Relaxed structures from a DFT study of interstitial N at the coincidence interface of tetragonal MoSi2(110) with N-terminated WC-type TaN(0001)

They can include metastable forms and reference structures, such as a clean host or a free molecule. Learned potentials proposed many of the starting structures, and made any amorphous part.

A periodic cell (Mo26N37Si52Ta27), relaxed in r2SCAN with the first 30 atoms held:
142
Lattice="9.0347 0 0 4.4959 7.8367 0 0.5034 -0.3891 24.8409" pbc="T T T"
Ta 1.524 0.861 20.766
Ta 4.496 0.863 20.803
Ta 2.999 3.505 20.783
Ta 9.02 3.482 20.843
Ta 4.472 6.081 20.781
Ta 7.511 6.122 20.767
Ta 10.539 6.083 20.791
Ta 7.519 0.87 20.866
Ta 6.007 3.479 20.857
N 9.16 1.657 22.003
N 10.509 4.342 21.984
N 4.483 4.357 21.986
N 7.504 4.51 22
N 12.018 6.946 21.991
N 2.969 1.717 22.114
N 5.902 1.678 22.077
N 5.995 6.963 22.062
N 8.972 6.95 22.118
Mo 2.975 -0.02 23.654
Si 9.589 1.343 23.716
Si 7.448 5.036 23.714
Si 5.285 6.551 23.707
Si 5.327 1.342 23.775
Si 2.987 2.552 23.764
Si 9.707 6.548 23.767
Mo 9.79 3.927 23.936
Mo 7.496 -0.088 23.971
Mo 5.165 3.935 23.969
Si 11.974 5.192 24.121
Si 7.537 2.621 24.21
Si 3.564 1.012 1.231
Si 5.867 7.578 1.172
Si 8.123 0.995 1.293
Mo 5.826 2.323 1.331
Mo 10.371 2.334 1.251
Si 3.596 3.635 1.293
Si 10.338 4.935 1.341
Si 5.818 4.974 1.292
Mo 8.098 6.259 1.251
Mo 12.629 6.262 1.338
Si 10.351 7.572 1.294
Si 8.132 3.659 1.397
Mo 2.462 0.382 3.518
Mo 6.976 0.388 3.549
Si 9.253 1.689 3.533
Si 2.438 2.979 3.526
Si 6.976 5.623 3.533
Si 11.505 5.621 3.546
Si 4.7 6.912 3.543
Si 9.2 6.907 3.525
Si 4.716 1.688 3.56
Si 6.95 2.983 3.567
Mo 4.712 4.295 3.55
Mo 9.228 4.301 3.552
Si 3.568 1.031 5.796
Si 8.088 1.034 5.802
Mo 5.836 2.344 5.798
Mo 10.352 2.345 5.784
Si 3.585 3.66 5.795
Si 8.103 3.655 5.81
Si 5.82 4.954 5.796
Si 10.341 4.952 5.803
Mo 8.091 6.264 5.784
Mo 12.605 6.27 5.784
Si 5.84 7.58 5.79
Si 10.356 7.58 5.8
Mo 2.452 0.386 8.04
Si 2.412 2.973 8.041
Mo 4.696 4.318 8.029
Si 6.98 5.624 8.043
Si 11.456 5.615 8.036
Si 4.717 6.945 8.034
Si 9.212 6.92 8.041
Mo 6.961 0.408 8.058
Si 4.697 1.713 8.075
Si 9.221 1.688 8.074
Si 6.947 3.009 8.072
Mo 9.22 4.3 8.052
Mo 12.627 6.237 10.12
Mo 5.779 2.434 10.247
Si 3.488 3.574 10.216
Si 5.718 -0.138 10.27
Mo 10.328 2.303 10.307
Si 8.111 3.662 10.323
Si 10.367 4.846 10.339
Si 5.917 5.002 10.258
Mo 8.121 6.254 10.271
Si 3.517 1.022 10.357
Si 8.043 1.151 10.387
Si 5.905 7.532 10.389
N 12.677 5.822 12.066
Si 4.605 4.393 12.165
Si 6.418 1.131 12.252
Mo 10.745 6.413 12.276
Mo 8.711 -0.077 12.476
Si 7.982 5.795 12.656
Si 10.545 2.6 12.842
N 10.548 4.209 13.749
N 6.025 1.703 13.841
N 2.84 1.829 13.806
N 9.169 1.792 13.796
N 7.58 4.478 13.783
N 9.033 6.84 13.766
N 5.936 6.955 13.842
N 4.602 4.285 13.876
N 11.972 7 13.978
Ta 4.472 0.863 15.008
Ta 1.513 0.791 15.069
Ta 7.57 0.921 15.109
Ta 3.065 3.484 15.066
Ta 6.067 3.458 15.053
Ta 8.988 3.52 15.058
Ta 10.529 6.033 15.117
Ta 4.515 6.088 15.091
Ta 7.495 6.123 15.136
N 3.024 1.728 16.522
N 6.025 1.722 16.52
N 4.538 4.339 16.535
N 10.528 4.335 16.527
N 7.528 4.355 16.541
N 9.031 6.968 16.521
N 9.034 1.74 16.557
N 5.995 6.954 16.568
N 12.027 6.976 16.57
Ta 1.506 0.868 17.939
Ta 4.521 0.867 17.928
Ta 3.013 3.473 17.93
Ta 6.02 3.474 17.946
Ta 9.026 3.477 17.948
Ta 4.498 6.088 17.945
Ta 10.526 6.094 17.949
Ta 7.527 0.867 17.966
Ta 7.515 6.092 17.953
N 3.013 1.75 19.338
N 4.509 4.346 19.334
N 10.526 4.347 19.336
N 5.992 6.958 19.335
N 9.028 6.967 19.346
N 12.024 6.962 19.345
N 6.011 1.738 19.378
N 9.037 1.742 19.361
N 7.518 4.352 19.358

A periodic cell (Mo26N37Si52Ta27), relaxed in r2SCAN with the first 30 atoms held:
142
Lattice="9.0347 0 0 4.4959 7.8367 0 0.5034 -0.3891 24.8409" pbc="T T T"
Ta 1.524 0.861 20.766
Ta 4.496 0.863 20.803
Ta 2.999 3.505 20.783
Ta 9.02 3.482 20.843
Ta 4.472 6.081 20.781
Ta 7.511 6.122 20.767
Ta 10.539 6.083 20.791
Ta 7.519 0.87 20.866
Ta 6.007 3.479 20.857
N 9.16 1.657 22.003
N 10.509 4.342 21.984
N 4.483 4.357 21.986
N 7.504 4.51 22
N 12.018 6.946 21.991
N 2.969 1.717 22.114
N 5.902 1.678 22.077
N 5.995 6.963 22.062
N 8.972 6.95 22.118
Mo 2.975 -0.02 23.654
Si 9.589 1.343 23.716
Si 7.448 5.036 23.714
Si 5.285 6.551 23.707
Si 5.327 1.342 23.775
Si 2.987 2.552 23.764
Si 9.707 6.548 23.767
Mo 9.79 3.927 23.936
Mo 7.496 -0.088 23.971
Mo 5.165 3.935 23.969
Si 11.974 5.192 24.121
Si 7.537 2.621 24.21
Si 3.573 1.009 1.238
Si 5.875 7.575 1.177
Si 8.131 0.992 1.298
Mo 5.836 2.321 1.341
Mo 10.38 2.33 1.262
Si 3.606 3.632 1.298
Si 10.347 4.931 1.345
Si 5.826 4.971 1.296
Mo 8.108 6.256 1.261
Mo 12.637 6.258 1.345
Si 10.362 7.569 1.299
Si 8.142 3.655 1.401
Mo 2.479 0.375 3.537
Si 9.27 1.683 3.545
Si 2.453 2.972 3.534
Si 6.994 5.619 3.539
Si 9.22 6.904 3.53
Mo 6.994 0.384 3.564
Si 4.734 1.682 3.571
Si 6.968 2.977 3.576
Mo 4.729 4.29 3.564
Mo 9.247 4.297 3.564
Si 11.525 5.618 3.557
Si 4.715 6.907 3.558
Si 3.589 1.021 5.814
Si 8.111 1.024 5.821
Mo 5.861 2.335 5.823
Mo 10.375 2.336 5.805
Si 8.133 3.647 5.82
Si 3.607 3.651 5.801
Si 5.843 4.947 5.798
Si 10.375 4.949 5.81
Mo 8.12 6.259 5.796
Mo 12.63 6.265 5.819
Si 5.859 7.571 5.819
Si 10.385 7.574 5.818
Si 2.45 2.966 8.049
Mo 4.715 4.315 8.043
Si 7.04 5.62 8.014
Mo 2.474 0.376 8.067
Mo 7.002 0.384 8.114
Si 4.726 1.702 8.097
Si 9.258 1.67 8.094
Si 6.971 2.998 8.07
Mo 9.265 4.294 8.056
Si 11.504 5.611 8.105
Si 4.714 6.92 8.118
Si 9.249 6.912 8.051
Si 5.877 5.135 10.104
Si 3.539 3.558 10.222
Si 8.229 3.591 10.219
Mo 8.146 6.231 10.248
Si 5.724 -0.144 10.287
Mo 10.387 2.293 10.318
Mo 5.848 2.435 10.267
Mo 12.624 6.187 10.323
Si 3.558 1.019 10.398
Si 10.406 4.849 10.416
Si 8.091 1.119 10.495
Si 5.941 7.544 10.474
N 5.963 4.304 11.675
Si 4.416 4.792 12.244
Si 6.342 1.105 12.276
Si 7.457 5.023 12.269
Mo 10.642 6.423 12.348
Mo 8.79 -0.036 12.633
Si 10.575 2.626 12.847
N 6.011 1.723 13.846
N 2.844 1.837 13.804
N 9.133 1.783 13.765
N 10.521 4.229 13.751
N 7.549 4.356 13.825
N 5.924 6.95 13.809
N 9.142 6.937 13.825
N 4.428 4.347 13.879
N 11.962 6.919 13.94
Ta 4.453 0.878 15.002
Ta 7.524 6.133 15.012
Ta 1.494 0.81 15.072
Ta 7.566 0.907 15.093
Ta 3.002 3.477 15.107
Ta 6.005 3.467 15.053
Ta 8.982 3.503 15.074
Ta 10.498 6.033 15.113
Ta 4.498 6.094 15.098
N 2.999 1.729 16.535
N 6.007 1.727 16.506
N 4.509 4.347 16.533
N 10.506 4.334 16.541
N 7.51 4.357 16.508
N 5.99 6.954 16.543
N 9.006 6.976 16.511
N 9.018 1.729 16.554
N 12.025 6.977 16.565
Ta 1.497 0.864 17.936
Ta 4.507 0.867 17.927
Ta 2.997 3.473 17.941
Ta 6.009 3.479 17.94
Ta 9.011 3.476 17.947
Ta 4.494 6.088 17.944
Ta 7.505 6.093 17.921
Ta 10.513 6.095 17.949
Ta 7.514 0.868 17.96
N 3.007 1.748 19.338
N 4.503 4.346 19.335
N 10.518 4.348 19.337
N 5.993 6.957 19.326
N 9.018 6.965 19.339
N 12.018 6.964 19.342
N 6.006 1.739 19.375
N 9.028 1.74 19.359
N 7.51 4.357 19.35

A periodic cell (Mo26N37Si52Ta27), relaxed in r2SCAN with the first 30 atoms held:
142
Lattice="9.0347 0 0 4.4959 7.8367 0 0.5034 -0.3891 24.8409" pbc="T T T"
Ta 1.524 0.861 20.766
Ta 4.496 0.863 20.803
Ta 2.999 3.505 20.783
Ta 9.02 3.482 20.843
Ta 4.472 6.081 20.781
Ta 7.511 6.122 20.767
Ta 10.539 6.083 20.791
Ta 7.519 0.87 20.866
Ta 6.007 3.479 20.857
N 9.16 1.657 22.003
N 10.509 4.342 21.984
N 4.483 4.357 21.986
N 7.504 4.51 22
N 12.018 6.946 21.991
N 2.969 1.717 22.114
N 5.902 1.678 22.077
N 5.995 6.963 22.062
N 8.972 6.95 22.118
Mo 2.975 -0.02 23.654
Si 9.589 1.343 23.716
Si 7.448 5.036 23.714
Si 5.285 6.551 23.707
Si 5.327 1.342 23.775
Si 2.987 2.552 23.764
Si 9.707 6.548 23.767
Mo 9.79 3.927 23.936
Mo 7.496 -0.088 23.971
Mo 5.165 3.935 23.969
Si 11.974 5.192 24.121
Si 7.537 2.621 24.21
Si 3.562 1.032 1.234
Si 5.865 7.596 1.173
Si 8.12 1.012 1.296
Mo 5.826 2.342 1.339
Mo 10.369 2.353 1.26
Si 3.596 3.654 1.297
Si 5.816 4.991 1.292
Si 10.335 4.953 1.343
Mo 8.097 6.279 1.258
Mo 12.627 6.279 1.343
Si 10.351 7.59 1.296
Si 8.131 3.68 1.398
Mo 2.46 0.417 3.531
Si 9.25 1.724 3.537
Si 2.434 3.014 3.531
Si 6.974 5.66 3.534
Si 4.696 6.947 3.549
Si 9.199 6.943 3.526
Mo 6.974 0.423 3.56
Si 4.717 1.725 3.565
Si 6.948 3.018 3.572
Mo 4.71 4.331 3.562
Mo 9.225 4.337 3.561
Si 11.503 5.657 3.552
Si 3.565 1.086 5.79
Si 8.085 1.085 5.808
Mo 5.836 2.395 5.819
Mo 10.346 2.397 5.797
Si 3.582 3.713 5.802
Si 8.101 3.708 5.822
Si 5.815 5.004 5.794
Si 10.336 5.005 5.811
Mo 8.089 6.318 5.793
Mo 12.597 6.323 5.811
Si 5.831 7.632 5.802
Si 10.356 7.634 5.81
Mo 2.451 0.463 8.035
Si 2.405 3.048 8.033
Si 6.979 5.703 8.022
Si 9.206 6.985 8.036
Mo 6.963 0.477 8.106
Si 4.693 1.787 8.079
Si 9.213 1.76 8.088
Si 6.942 3.082 8.086
Mo 4.693 4.391 8.052
Mo 9.208 4.367 8.07
Si 11.451 5.684 8.076
Si 4.692 6.983 8.077
Si 5.699 -0.073 10.249
Si 3.469 3.697 10.174
Si 5.934 5.162 10.245
Mo 12.569 6.301 10.229
Si 1.44 -0.152 10.306
Mo 10.337 2.387 10.3
Mo 5.752 2.558 10.318
Si 8.113 3.746 10.334
Mo 8.105 6.354 10.254
Si 3.519 1.121 10.365
Si 10.383 4.92 10.394
Si 8.065 1.207 10.472
N 4.958 5.658 11.687
Si 6.346 1.149 12.247
Si 4.966 4.036 12.263
Mo 10.673 6.476 12.266
Mo 13.342 7.604 12.479
Si 8.065 5.762 12.628
Si 10.539 2.564 12.854
N 7.569 4.459 13.741
N 6.033 1.671 13.85
N 9.148 1.699 13.753
N 2.841 1.794 13.805
N 10.529 4.158 13.769
N 9.041 6.82 13.779
N 4.505 4.238 13.875
N 12.007 6.857 13.873
N 5.918 6.97 13.88
Ta 4.477 0.829 15.021
Ta 1.513 0.789 15.098
Ta 7.579 0.85 15.08
Ta 3.034 3.438 15.092
Ta 6.057 3.429 15.052
Ta 8.979 3.478 15.053
Ta 4.519 6.037 15.079
Ta 10.532 5.993 15.095
Ta 7.482 6.102 15.116
N 3.022 1.706 16.532
N 6.025 1.698 16.508
N 9.032 1.715 16.541
N 4.532 4.311 16.534
N 7.525 4.331 16.524
N 10.517 4.311 16.527
N 9.027 6.946 16.517
N 12.033 6.942 16.544
N 5.998 6.932 16.57
Ta 1.504 0.849 17.945
Ta 4.521 0.849 17.93
Ta 3.01 3.457 17.937
Ta 6.019 3.456 17.944
Ta 9.021 3.459 17.944
Ta 4.5 6.069 17.942
Ta 7.514 6.074 17.947
Ta 10.523 6.076 17.941
Ta 7.526 0.847 17.953
N 3.014 1.739 19.341
N 4.51 4.336 19.334
N 10.522 4.338 19.334
N 5.992 6.946 19.334
N 9.028 6.955 19.343
N 12.023 6.951 19.338
N 6.014 1.726 19.374
N 9.03 1.73 19.359
N 7.517 4.342 19.356

A periodic cell (Mo26N37Si52Ta27), relaxed in r2SCAN with the first 30 atoms held:
142
Lattice="9.0347 0 0 4.4959 7.8367 0 0.5034 -0.3891 24.8409" pbc="T T T"
Ta 1.524 0.861 20.766
Ta 4.496 0.863 20.803
Ta 2.999 3.505 20.783
Ta 9.02 3.482 20.843
Ta 4.472 6.081 20.781
Ta 7.511 6.122 20.767
Ta 10.539 6.083 20.791
Ta 7.519 0.87 20.866
Ta 6.007 3.479 20.857
N 9.16 1.657 22.003
N 10.509 4.342 21.984
N 4.483 4.357 21.986
N 7.504 4.51 22
N 12.018 6.946 21.991
N 2.969 1.717 22.114
N 5.902 1.678 22.077
N 5.995 6.963 22.062
N 8.972 6.95 22.118
Mo 2.975 -0.02 23.654
Si 9.589 1.343 23.716
Si 7.448 5.036 23.714
Si 5.285 6.551 23.707
Si 5.327 1.342 23.775
Si 2.987 2.552 23.764
Si 9.707 6.548 23.767
Mo 9.79 3.927 23.936
Mo 7.496 -0.088 23.971
Mo 5.165 3.935 23.969
Si 11.974 5.192 24.121
Si 7.537 2.621 24.21
Si 3.54 1.026 1.237
Si 5.845 7.59 1.18
Si 8.1 1.006 1.302
Mo 5.806 2.337 1.339
Mo 10.347 2.348 1.263
Si 3.576 3.648 1.297
Si 10.315 4.95 1.346
Si 5.795 4.987 1.299
Mo 8.076 6.274 1.261
Si 10.33 7.585 1.297
Si 8.109 3.675 1.404
Mo 12.604 6.273 1.35
Mo 2.419 0.406 3.536
Si 9.209 1.712 3.543
Si 2.394 3.002 3.535
Si 6.934 5.649 3.543
Si 9.158 6.932 3.535
Mo 6.932 0.411 3.567
Si 4.673 1.712 3.571
Si 6.905 3.006 3.578
Mo 4.669 4.32 3.568
Mo 9.184 4.327 3.567
Si 11.462 5.646 3.558
Si 4.655 6.936 3.561
Si 3.505 1.067 5.818
Si 8.02 1.068 5.822
Mo 5.772 2.376 5.828
Mo 10.287 2.38 5.8
Si 3.523 3.696 5.803
Si 8.036 3.692 5.816
Si 5.755 4.991 5.812
Si 10.281 4.992 5.826
Mo 8.03 6.303 5.805
Mo 12.541 6.31 5.821
Si 5.776 7.617 5.808
Si 10.293 7.615 5.818
Si 2.322 3.025 8.039
Si 6.902 5.682 8.041
Mo 2.377 0.438 8.064
Mo 6.875 0.453 8.122
Si 9.143 1.735 8.073
Si 4.612 1.766 8.107
Si 6.858 3.061 8.091
Mo 9.127 4.347 8.053
Mo 4.603 4.368 8.056
Si 11.403 5.657 8.102
Si 4.622 6.995 8.08
Si 9.129 6.972 8.075
Si 3.317 3.661 10.248
Si 5.798 5.103 10.182
Mo 12.571 6.354 10.239
Mo 10.234 2.366 10.296
Mo 5.659 2.535 10.329
Si 10.125 4.873 10.335
Mo 8.004 6.305 10.291
Si 5.619 -0.115 10.361
Si 3.418 1.079 10.386
Si 7.974 1.222 10.371
Si 7.985 3.723 10.355
Si 5.794 7.583 10.439
N 3.295 4.817 11.668
Si 4.725 4.023 12.226
Si 6.438 1.149 12.269
Mo 10.724 6.251 12.262
Mo 8.732 0.103 12.491
Si 7.606 6.034 12.747
Si 10.588 2.627 12.827
N 2.904 1.834 13.749
N 9.171 1.774 13.744
N 10.551 4.229 13.736
N 6.178 6.854 13.749
N 7.568 4.504 13.805
N 9.06 6.861 13.758
N 12.088 6.868 13.842
N 6.062 1.677 13.861
N 4.651 4.275 13.882
Ta 1.571 0.801 15.042
Ta 4.514 0.854 15.008
Ta 9.017 3.505 15.039
Ta 4.589 6.058 15.044
Ta 7.621 0.855 15.084
Ta 6.111 3.44 15.072
Ta 3.067 3.474 15.08
Ta 10.573 6.023 15.076
Ta 7.585 6.093 15.203
N 3.042 1.722 16.503
N 6.056 1.706 16.516
N 9.068 1.717 16.536
N 4.57 4.336 16.523
N 10.554 4.33 16.516
N 6.03 6.946 16.548
N 9.083 6.97 16.534
N 12.075 6.95 16.528
N 7.56 4.333 16.556
Ta 1.528 0.858 17.925
Ta 4.546 0.861 17.929
Ta 3.032 3.468 17.927
Ta 9.051 3.463 17.942
Ta 4.526 6.079 17.928
Ta 10.555 6.086 17.939
Ta 7.553 0.855 17.951
Ta 6.044 3.463 17.951
Ta 7.54 6.085 17.967
N 3.024 1.744 19.335
N 4.522 4.343 19.332
N 10.54 4.344 19.331
N 6.003 6.956 19.33
N 9.046 6.964 19.347
N 12.039 6.957 19.335
N 6.027 1.729 19.376
N 9.049 1.734 19.354
N 7.535 4.343 19.362

A periodic cell (Mo26N37Si52Ta27), relaxed in r2SCAN with the first 30 atoms held:
142
Lattice="9.0347 0 0 4.4959 7.8367 0 0.5034 -0.3891 24.8409" pbc="T T T"
Ta 1.524 0.861 20.766
Ta 4.496 0.863 20.803
Ta 2.999 3.505 20.783
Ta 9.02 3.482 20.843
Ta 4.472 6.081 20.781
Ta 7.511 6.122 20.767
Ta 10.539 6.083 20.791
Ta 7.519 0.87 20.866
Ta 6.007 3.479 20.857
N 9.16 1.657 22.003
N 10.509 4.342 21.984
N 4.483 4.357 21.986
N 7.504 4.51 22
N 12.018 6.946 21.991
N 2.969 1.717 22.114
N 5.902 1.678 22.077
N 5.995 6.963 22.062
N 8.972 6.95 22.118
Mo 2.975 -0.02 23.654
Si 9.589 1.343 23.716
Si 7.448 5.036 23.714
Si 5.285 6.551 23.707
Si 5.327 1.342 23.775
Si 2.987 2.552 23.764
Si 9.707 6.548 23.767
Mo 9.79 3.927 23.936
Mo 7.496 -0.088 23.971
Mo 5.165 3.935 23.969
Si 11.974 5.192 24.121
Si 7.537 2.621 24.21
Si 3.579 0.991 1.23
Si 5.881 7.559 1.171
Si 8.137 0.975 1.291
Mo 5.841 2.302 1.332
Mo 10.386 2.313 1.252
Si 3.61 3.615 1.29
Si 10.353 4.914 1.34
Si 5.832 4.955 1.29
Mo 8.113 6.238 1.252
Mo 12.643 6.242 1.339
Si 10.367 7.552 1.293
Si 8.149 3.637 1.395
Mo 2.489 0.343 3.521
Si 9.281 1.65 3.532
Si 2.463 2.94 3.523
Mo 4.74 4.257 3.546
Si 7.005 5.587 3.529
Si 11.533 5.583 3.545
Si 4.728 6.874 3.543
Si 9.229 6.87 3.521
Mo 7.004 0.351 3.552
Si 4.743 1.649 3.555
Si 6.98 2.944 3.561
Mo 9.257 4.264 3.552
Si 3.603 0.973 5.794
Si 8.133 0.976 5.803
Mo 5.877 2.288 5.797
Mo 10.392 2.29 5.786
Si 3.62 3.602 5.777
Si 8.151 3.602 5.806
Si 5.864 4.902 5.775
Si 10.385 4.901 5.807
Mo 8.133 6.212 5.783
Mo 12.646 6.213 5.788
Si 5.874 7.526 5.798
Si 10.399 7.522 5.799
Si 4.755 1.622 8.041
Si 2.474 2.909 8.023
Si 7.017 2.925 8.034
Mo 4.744 4.251 7.995
Si 7.029 5.553 8.004
Si 9.26 6.842 8.049
Mo 2.497 0.318 8.056
Mo 7.034 0.307 8.056
Si 9.286 1.619 8.093
Mo 9.277 4.236 8.063
Si 11.531 5.549 8.067
Si 4.745 6.86 8.069
Mo 5.881 2.3 10.164
Si 3.619 3.566 10.187
Si 5.903 4.917 10.165
Mo 12.628 6.256 10.226
Si 3.586 0.968 10.338
Mo 10.424 2.274 10.325
Si 8.157 3.595 10.292
Mo 8.12 6.171 10.269
Si 10.243 7.613 10.261
Si 8.12 1.11 10.409
Si 10.449 4.791 10.38
Si 5.93 7.46 10.436
N 5.049 3.838 11.41
Si 6.436 1.064 12.244
Mo 10.751 6.323 12.3
Si 4.274 5.001 12.369
Mo 8.8 -0.08 12.541
Si 8.044 5.767 12.643
Si 10.541 2.624 12.842
N 10.506 4.253 13.736
N 6.009 1.715 13.795
N 9.137 1.793 13.766
N 2.825 1.872 13.815
N 7.551 4.501 13.769
N 9.034 6.868 13.757
N 4.451 4.44 13.936
N 11.985 6.935 13.943
N 5.928 7.004 13.876
Ta 4.455 0.903 14.992
Ta 6.016 3.5 15.015
Ta 1.488 0.85 15.087
Ta 7.553 0.929 15.081
Ta 3.011 3.511 15.101
Ta 8.957 3.544 15.054
Ta 4.496 6.145 15.148
Ta 10.494 6.059 15.117
Ta 7.469 6.155 15.121
N 6.003 1.749 16.488
N 3.003 1.753 16.529
N 4.514 4.365 16.55
N 7.5 4.374 16.518
N 10.501 4.358 16.529
N 9.011 6.993 16.515
N 9.011 1.758 16.552
N 5.986 6.982 16.585
N 12.011 6.999 16.57
Ta 1.494 0.885 17.945
Ta 4.508 0.884 17.923
Ta 2.998 3.489 17.94
Ta 6.003 3.49 17.935
Ta 9.008 3.49 17.945
Ta 7.502 6.107 17.949
Ta 7.511 0.885 17.957
Ta 4.488 6.105 17.962
Ta 10.511 6.111 17.951
N 3.007 1.757 19.339
N 4.503 4.352 19.337
N 10.515 4.356 19.336
N 5.989 6.969 19.338
N 9.02 6.977 19.344
N 12.014 6.977 19.346
N 6.004 1.748 19.372
N 9.025 1.751 19.359
N 7.507 4.36 19.354

A periodic cell (Mo26N37Si52Ta27), relaxed in r2SCAN with the first 30 atoms held:
142
Lattice="9.0347 0 0 4.4959 7.8367 0 0.5034 -0.3891 24.8409" pbc="T T T"
Ta 1.524 0.861 20.766
Ta 4.496 0.863 20.803
Ta 2.999 3.505 20.783
Ta 9.02 3.482 20.843
Ta 4.472 6.081 20.781
Ta 7.511 6.122 20.767
Ta 10.539 6.083 20.791
Ta 7.519 0.87 20.866
Ta 6.007 3.479 20.857
N 9.16 1.657 22.003
N 10.509 4.342 21.984
N 4.483 4.357 21.986
N 7.504 4.51 22
N 12.018 6.946 21.991
N 2.969 1.717 22.114
N 5.902 1.678 22.077
N 5.995 6.963 22.062
N 8.972 6.95 22.118
Mo 2.975 -0.02 23.654
Si 9.589 1.343 23.716
Si 7.448 5.036 23.714
Si 5.285 6.551 23.707
Si 5.327 1.342 23.775
Si 2.987 2.552 23.764
Si 9.707 6.548 23.767
Mo 9.79 3.927 23.936
Mo 7.496 -0.088 23.971
Mo 5.165 3.935 23.969
Si 11.974 5.192 24.121
Si 7.537 2.621 24.21
Si 3.572 0.981 1.228
Si 5.874 7.549 1.171
Si 8.129 0.965 1.293
Mo 5.835 2.294 1.334
Mo 10.379 2.303 1.255
Si 3.604 3.606 1.29
Si 5.824 4.946 1.293
Si 10.346 4.905 1.341
Mo 8.106 6.228 1.258
Mo 12.635 6.231 1.344
Si 10.359 7.543 1.293
Si 8.143 3.628 1.398
Mo 2.474 0.325 3.525
Si 9.264 1.632 3.528
Si 2.45 2.922 3.52
Si 6.992 5.568 3.531
Si 4.709 6.854 3.548
Si 9.215 6.851 3.527
Mo 6.988 0.333 3.556
Si 4.73 1.632 3.557
Si 6.965 2.927 3.567
Mo 4.726 4.239 3.555
Mo 9.244 4.245 3.56
Si 11.518 5.566 3.551
Si 3.586 0.943 5.79
Si 8.103 0.95 5.802
Mo 5.857 2.263 5.809
Mo 10.367 2.26 5.783
Si 3.605 3.582 5.781
Si 8.128 3.577 5.816
Si 5.842 4.874 5.788
Si 10.366 4.874 5.819
Mo 8.115 6.182 5.793
Mo 12.621 6.189 5.809
Si 5.849 7.492 5.781
Si 10.381 7.499 5.812
Mo 2.468 0.27 8.022
Si 4.734 1.619 8.049
Si 2.428 2.851 7.99
Mo 4.721 4.231 8.025
Si 7.002 5.519 8.028
Si 9.248 6.806 8.05
Mo 6.998 0.289 8.104
Si 9.238 1.574 8.05
Si 6.98 2.908 8.073
Mo 9.253 4.199 8.066
Si 11.507 5.525 8.117
Si 4.717 6.826 8.09
Si 3.465 3.586 10.072
Si 3.566 0.789 10.183
Mo 10.391 2.167 10.237
Mo 5.802 2.297 10.242
Si 5.953 4.865 10.221
Si 8.135 3.543 10.336
Mo 8.142 6.125 10.268
Mo 12.68 6.117 10.328
Si 10.267 7.567 10.339
Si 8.095 1.063 10.435
Si 5.89 7.39 10.446
Si 10.361 4.692 10.471
N 4.134 3.076 11.66
Si 2.714 2.192 12.223
Si 4.339 4.695 12.234
Si 6.465 1.089 12.286
Mo 10.775 6.247 12.356
Si 8.106 5.752 12.649
Mo 8.865 0.109 12.694
N 6.006 1.732 13.829
N 2.979 1.781 13.832
N 9.01 1.784 13.825
N 7.579 4.516 13.765
N 10.534 4.519 13.816
N 9.051 6.899 13.785
N 5.958 7.037 13.848
N 4.545 4.484 13.887
N 12.035 6.965 13.949
Ta 4.504 0.899 15.041
Ta 6.049 3.53 15.02
Ta 9.045 3.532 14.977
Ta 2.999 3.55 15.043
Ta 1.488 0.904 15.066
Ta 7.534 0.911 15.122
Ta 10.525 6.13 15.143
Ta 4.533 6.156 15.134
Ta 7.476 6.178 15.113
N 3.015 1.78 16.507
N 6.012 1.778 16.518
N 4.523 4.379 16.521
N 7.522 4.383 16.504
N 10.527 4.376 16.518
N 9.01 7.006 16.541
N 9.027 1.76 16.559
N 5.992 7.006 16.573
N 12.041 7.008 16.6
Ta 1.504 0.901 17.937
Ta 4.513 0.899 17.935
Ta 3.006 3.501 17.921
Ta 6.017 3.504 17.933
Ta 9.023 3.501 17.927
Ta 7.511 6.118 17.945
Ta 7.523 0.899 17.972
Ta 4.5 6.114 17.958
Ta 10.521 6.121 17.962
N 3.011 1.768 19.337
N 4.506 4.357 19.333
N 10.523 4.358 19.332
N 5.996 6.978 19.336
N 9.023 6.982 19.349
N 6.009 1.757 19.379
N 9.035 1.762 19.358
N 7.519 4.365 19.35
N 12.022 6.983 19.351
